Relaxed structures from a DFT study of SiN adsorbed on Si-terminated tetragonal WSi2(112)

They can include metastable forms and reference structures, such as a clean host or a free molecule. Learned potentials proposed many of the starting structures, and made any amorphous part.

A slab (NSi61W24), relaxed in rev-vdW-DF2 with the first 48 atoms held:
86
Lattice="12.8777 0 0 -3.2607 9.6582 0 0 0 22.5" pbc="T T F"
Si 3.079 3.092 6
Si 9.518 3.092 6
Si -0.154 6.311 6
Si 6.285 6.311 6
Si 3.051 9.531 6
Si 9.49 9.531 6
Si 5.51 2.3 6.67
Si 11.949 2.3 6.67
Si 2.276 5.519 6.67
Si 8.715 5.519 6.67
Si -0.957 8.739 6.67
Si 5.482 8.739 6.67
W 1.479 1.485 7.322
W 7.918 1.485 7.322
W 4.685 4.705 7.322
W 11.124 4.705 7.322
W 1.451 7.924 7.322
W 7.89 7.924 7.322
Si 3.887 0.671 7.973
Si 10.326 0.671 7.973
Si 0.654 3.89 7.973
Si 7.093 3.89 7.973
Si 3.86 7.109 7.973
Si 10.299 7.109 7.973
Si 3.085 3.098 8.643
Si 9.524 3.098 8.643
Si -0.148 6.317 8.643
Si 6.29 6.317 8.643
Si 3.057 9.537 8.643
Si 9.496 9.537 8.643
W 5.493 2.283 9.294
W 11.932 2.283 9.294
W 2.26 5.503 9.294
W 8.699 5.503 9.294
W -0.973 8.722 9.294
W 5.465 8.722 9.294
Si 1.462 1.468 9.946
Si 7.901 1.468 9.946
Si 4.668 4.688 9.946
Si 11.107 4.688 9.946
Si 1.435 7.907 9.946
Si 7.874 7.907 9.946
Si 3.893 0.676 10.616
Si 10.332 0.676 10.616
Si 0.66 3.896 10.616
Si 7.099 3.896 10.616
Si 3.866 7.115 10.616
Si 10.304 7.115 10.616
W 3.079 3.1 11.287
W 9.517 3.09 11.277
W -0.156 6.315 11.307
W 6.271 6.302 11.268
W 3.055 9.517 11.262
W 9.495 9.534 11.308
Si 5.527 2.261 11.872
Si 11.931 2.291 11.886
Si 2.272 5.505 11.879
Si 8.703 5.513 11.878
Si -0.982 8.737 11.918
Si 5.457 8.752 11.878
Si 1.515 1.503 12.51
Si 4.673 4.714 12.672
Si 11.097 4.666 12.739
Si 1.442 7.905 12.738
Si 7.84 7.861 12.683
Si 7.877 1.448 12.853
W 3.914 0.686 13.138
W 10.373 0.696 13.194
W 0.676 3.932 13.19
W 7.113 3.926 13.181
W 3.878 7.128 13.191
W 10.306 7.146 13.194
Si 9.513 3.028 13.895
Si -0.185 6.242 13.929
Si 6.291 6.263 13.893
Si 3.019 9.519 13.9
Si 9.291 9.29 14.062
Si 2.866 2.868 14.184
Si 5.287 2.621 14.303
Si 2.394 5.492 14.348
Si -0.611 2.154 14.404
Si 8.969 5.385 14.377
Si -0.666 8.56 14.433
Si 5.709 8.623 14.365
N 0.351 0.854 15.161
Si 2.059 0.938 15.697

A slab (NSi61W24), relaxed in rev-vdW-DF2 with the first 48 atoms held:
86
Lattice="12.8777 0 0 -3.2607 9.6582 0 0 0 22.5" pbc="T T F"
Si 3.079 3.092 6
Si 9.518 3.092 6
Si -0.154 6.311 6
Si 6.285 6.311 6
Si 3.051 9.531 6
Si 9.49 9.531 6
Si 5.51 2.3 6.67
Si 11.949 2.3 6.67
Si 2.276 5.519 6.67
Si 8.715 5.519 6.67
Si -0.957 8.739 6.67
Si 5.482 8.739 6.67
W 1.479 1.485 7.322
W 7.918 1.485 7.322
W 4.685 4.705 7.322
W 11.124 4.705 7.322
W 1.451 7.924 7.322
W 7.89 7.924 7.322
Si 3.887 0.671 7.973
Si 10.326 0.671 7.973
Si 0.654 3.89 7.973
Si 7.093 3.89 7.973
Si 3.86 7.109 7.973
Si 10.299 7.109 7.973
Si 3.085 3.098 8.643
Si 9.524 3.098 8.643
Si -0.148 6.317 8.643
Si 6.29 6.317 8.643
Si 3.057 9.537 8.643
Si 9.496 9.537 8.643
W 5.493 2.283 9.294
W 11.932 2.283 9.294
W 2.26 5.503 9.294
W 8.699 5.503 9.294
W -0.973 8.722 9.294
W 5.465 8.722 9.294
Si 1.462 1.468 9.946
Si 7.901 1.468 9.946
Si 4.668 4.688 9.946
Si 11.107 4.688 9.946
Si 1.435 7.907 9.946
Si 7.874 7.907 9.946
Si 3.893 0.676 10.616
Si 10.332 0.676 10.616
Si 0.66 3.896 10.616
Si 7.099 3.896 10.616
Si 3.866 7.115 10.616
Si 10.304 7.115 10.616
W 3.068 3.08 11.278
W 9.508 3.095 11.264
W -0.157 6.302 11.278
W 6.287 6.311 11.303
W 3.052 9.536 11.305
W 9.498 9.53 11.281
Si 5.508 2.284 11.88
Si 11.903 2.32 11.872
Si 2.261 5.512 11.878
Si 8.728 5.493 11.892
Si -0.984 8.74 11.889
Si 5.484 8.712 11.917
Si 7.913 7.954 12.508
Si 1.506 1.456 12.675
Si 7.904 1.48 12.738
Si 4.636 4.655 12.657
Si 1.427 7.888 12.745
Si 11.087 4.657 12.849
W 10.342 0.685 13.139
W 3.912 0.7 13.198
W 0.692 3.917 13.185
W 7.118 3.927 13.197
W 3.892 7.114 13.192
W 10.336 7.134 13.181
Si 9.508 3.042 13.908
Si 3.054 3.083 13.899
Si -0.161 6.264 13.888
Si 2.979 9.52 13.921
Si 6.051 6.11 14.056
Si 9.268 9.275 14.19
Si -0.523 1.999 14.276
Si 5.442 2.502 14.372
Si 2.353 5.542 14.389
Si 8.576 5.813 14.404
Si -0.775 8.65 14.372
Si 5.293 9.019 14.43
N 7.268 6.785 15.153
Si 7.334 8.5 15.672

A slab (NSi61W24), relaxed in rev-vdW-DF2 with the first 48 atoms held:
86
Lattice="12.8777 0 0 -3.2607 9.6582 0 0 0 22.5" pbc="T T F"
Si 3.079 3.092 6
Si 9.518 3.092 6
Si -0.154 6.311 6
Si 6.285 6.311 6
Si 3.051 9.531 6
Si 9.49 9.531 6
Si 5.51 2.3 6.67
Si 11.949 2.3 6.67
Si 2.276 5.519 6.67
Si 8.715 5.519 6.67
Si -0.957 8.739 6.67
Si 5.482 8.739 6.67
W 1.479 1.485 7.322
W 7.918 1.485 7.322
W 4.685 4.705 7.322
W 11.124 4.705 7.322
W 1.451 7.924 7.322
W 7.89 7.924 7.322
Si 3.887 0.671 7.973
Si 10.326 0.671 7.973
Si 0.654 3.89 7.973
Si 7.093 3.89 7.973
Si 3.86 7.109 7.973
Si 10.299 7.109 7.973
Si 3.085 3.098 8.643
Si 9.524 3.098 8.643
Si -0.148 6.317 8.643
Si 6.29 6.317 8.643
Si 3.057 9.537 8.643
Si 9.496 9.537 8.643
W 5.493 2.283 9.294
W 11.932 2.283 9.294
W 2.26 5.503 9.294
W 8.699 5.503 9.294
W -0.973 8.722 9.294
W 5.465 8.722 9.294
Si 1.462 1.468 9.946
Si 7.901 1.468 9.946
Si 4.668 4.688 9.946
Si 11.107 4.688 9.946
Si 1.435 7.907 9.946
Si 7.874 7.907 9.946
Si 3.893 0.676 10.616
Si 10.332 0.676 10.616
Si 0.66 3.896 10.616
Si 7.099 3.896 10.616
Si 3.866 7.115 10.616
Si 10.304 7.115 10.616
W 3.072 3.095 11.284
W 9.515 3.081 11.278
W -0.147 6.306 11.289
W 6.285 6.312 11.282
W 3.044 9.53 11.28
W 9.485 9.535 11.284
Si 5.508 2.302 11.879
Si 11.954 2.292 11.892
Si 2.257 5.521 11.888
Si 8.722 5.504 11.905
Si 5.484 8.728 11.888
Si -0.973 8.752 11.901
Si 4.657 4.682 12.738
Si 11.083 4.685 12.701
Si 1.46 7.916 12.655
Si 1.439 1.477 12.808
Si 7.885 1.477 12.753
Si 7.868 7.904 12.75
W 10.357 7.111 13.109
W 3.906 0.716 13.188
W 10.35 0.692 13.194
W 0.676 3.95 13.198
W 7.124 3.924 13.195
W 3.879 7.152 13.196
Si 3.058 3.079 13.9
Si 9.472 3.119 13.903
Si 6.201 6.308 13.889
Si 2.973 9.529 13.894
Si 9.414 9.643 13.945
Si -0.253 6.286 13.996
Si 5.513 2.426 14.376
Si 11.815 2.56 14.41
Si 2.405 5.496 14.395
Si -0.687 8.623 14.434
Si 5.334 9.01 14.393
Si 8.498 5.866 14.494
N -2.489 8.463 14.908
Si 10.354 6.801 15.787

A slab (NSi61W24), relaxed in rev-vdW-DF2 with the first 48 atoms held:
86
Lattice="12.8777 0 0 -3.2607 9.6582 0 0 0 22.5" pbc="T T F"
Si 3.079 3.092 6
Si 9.518 3.092 6
Si -0.154 6.311 6
Si 6.285 6.311 6
Si 3.051 9.531 6
Si 9.49 9.531 6
Si 5.51 2.3 6.67
Si 11.949 2.3 6.67
Si 2.276 5.519 6.67
Si 8.715 5.519 6.67
Si -0.957 8.739 6.67
Si 5.482 8.739 6.67
W 1.479 1.485 7.322
W 7.918 1.485 7.322
W 4.685 4.705 7.322
W 11.124 4.705 7.322
W 1.451 7.924 7.322
W 7.89 7.924 7.322
Si 3.887 0.671 7.973
Si 10.326 0.671 7.973
Si 0.654 3.89 7.973
Si 7.093 3.89 7.973
Si 3.86 7.109 7.973
Si 10.299 7.109 7.973
Si 3.085 3.098 8.643
Si 9.524 3.098 8.643
Si -0.148 6.317 8.643
Si 6.29 6.317 8.643
Si 3.057 9.537 8.643
Si 9.496 9.537 8.643
W 5.493 2.283 9.294
W 11.932 2.283 9.294
W 2.26 5.503 9.294
W 8.699 5.503 9.294
W -0.973 8.722 9.294
W 5.465 8.722 9.294
Si 1.462 1.468 9.946
Si 7.901 1.468 9.946
Si 4.668 4.688 9.946
Si 11.107 4.688 9.946
Si 1.435 7.907 9.946
Si 7.874 7.907 9.946
Si 3.893 0.676 10.616
Si 10.332 0.676 10.616
Si 0.66 3.896 10.616
Si 7.099 3.896 10.616
Si 3.866 7.115 10.616
Si 10.304 7.115 10.616
W 3.069 3.093 11.283
W 9.516 3.079 11.273
W -0.153 6.306 11.272
W 6.287 6.307 11.28
W 3.05 9.532 11.296
W 9.47 9.526 11.332
Si 5.51 2.298 11.887
Si 11.923 2.296 11.897
Si 2.271 5.511 11.875
Si 8.711 5.513 11.888
Si -0.964 8.736 11.883
Si 5.498 8.717 11.891
Si 7.894 7.881 12.635
Si 1.457 1.479 12.72
Si 7.883 1.502 12.714
Si 4.651 4.697 12.736
Si 11.105 4.672 12.749
Si 1.416 7.891 12.713
W 10.359 7.123 13.147
W 3.891 0.717 13.182
W 10.344 0.696 13.228
W 0.681 3.929 13.184
W 7.134 3.944 13.187
W 3.899 7.134 13.185
Si 3.017 3.1 13.901
Si 9.536 3.063 13.889
Si -0.166 6.313 13.893
Si 6.267 6.327 13.924
Si 2.858 9.538 13.905
Si 9.507 9.467 14.036
Si 5.061 9.123 14.339
Si -0.744 2.271 14.406
Si 5.374 2.614 14.387
Si 8.973 5.408 14.407
Si 2.249 5.685 14.383
Si -0.92 8.787 14.389
Si 7.641 8.307 15.209
N 6.42 9.562 15.254

A slab (NSi61W24), relaxed in rev-vdW-DF2 with the first 48 atoms held:
86
Lattice="12.8777 0 0 -3.2607 9.6582 0 0 0 22.5" pbc="T T F"
Si 3.079 3.092 6
Si 9.518 3.092 6
Si -0.154 6.311 6
Si 6.285 6.311 6
Si 3.051 9.531 6
Si 9.49 9.531 6
Si 5.51 2.3 6.67
Si 11.949 2.3 6.67
Si 2.276 5.519 6.67
Si 8.715 5.519 6.67
Si -0.957 8.739 6.67
Si 5.482 8.739 6.67
W 1.479 1.485 7.322
W 7.918 1.485 7.322
W 4.685 4.705 7.322
W 11.124 4.705 7.322
W 1.451 7.924 7.322
W 7.89 7.924 7.322
Si 3.887 0.671 7.973
Si 10.326 0.671 7.973
Si 0.654 3.89 7.973
Si 7.093 3.89 7.973
Si 3.86 7.109 7.973
Si 10.299 7.109 7.973
Si 3.085 3.098 8.643
Si 9.524 3.098 8.643
Si -0.148 6.317 8.643
Si 6.29 6.317 8.643
Si 3.057 9.537 8.643
Si 9.496 9.537 8.643
W 5.493 2.283 9.294
W 11.932 2.283 9.294
W 2.26 5.503 9.294
W 8.699 5.503 9.294
W -0.973 8.722 9.294
W 5.465 8.722 9.294
Si 1.462 1.468 9.946
Si 7.901 1.468 9.946
Si 4.668 4.688 9.946
Si 11.107 4.688 9.946
Si 1.435 7.907 9.946
Si 7.874 7.907 9.946
Si 3.893 0.676 10.616
Si 10.332 0.676 10.616
Si 0.66 3.896 10.616
Si 7.099 3.896 10.616
Si 3.866 7.115 10.616
Si 10.304 7.115 10.616
W 3.078 3.085 11.274
W 9.511 3.101 11.284
W -0.145 6.31 11.265
W 6.279 6.303 11.272
W 3.05 9.528 11.268
W 9.488 9.52 11.293
Si 5.498 2.296 11.879
Si 11.945 2.3 11.873
Si 2.279 5.515 11.866
Si 8.703 5.532 11.883
Si -0.968 8.73 11.938
Si 5.477 8.738 11.878
Si 11.124 4.68 12.727
Si 1.459 7.902 12.704
Si 7.871 7.883 12.731
Si 1.464 1.424 12.788
Si 7.889 1.455 12.754
Si 4.672 4.667 12.763
W 3.919 0.685 13.191
W 10.339 0.714 13.168
W 0.693 3.928 13.172
W 7.117 3.931 13.196
W 3.889 7.142 13.178
W 10.351 7.113 13.192
Si 3.076 3.022 13.894
Si 9.556 3.021 13.885
Si -0.134 6.255 13.871
Si 6.297 6.282 13.889
Si 3.053 9.479 13.889
Si 9.375 9.508 13.959
Si -0.681 2.216 14.359
Si 5.702 2.214 14.36
Si 8.982 5.284 14.408
Si 2.486 5.421 14.356
Si 5.683 8.656 14.384
Si -0.624 8.541 14.544
N 9.782 6.484 15.284
Si 10.138 8.105 15.769
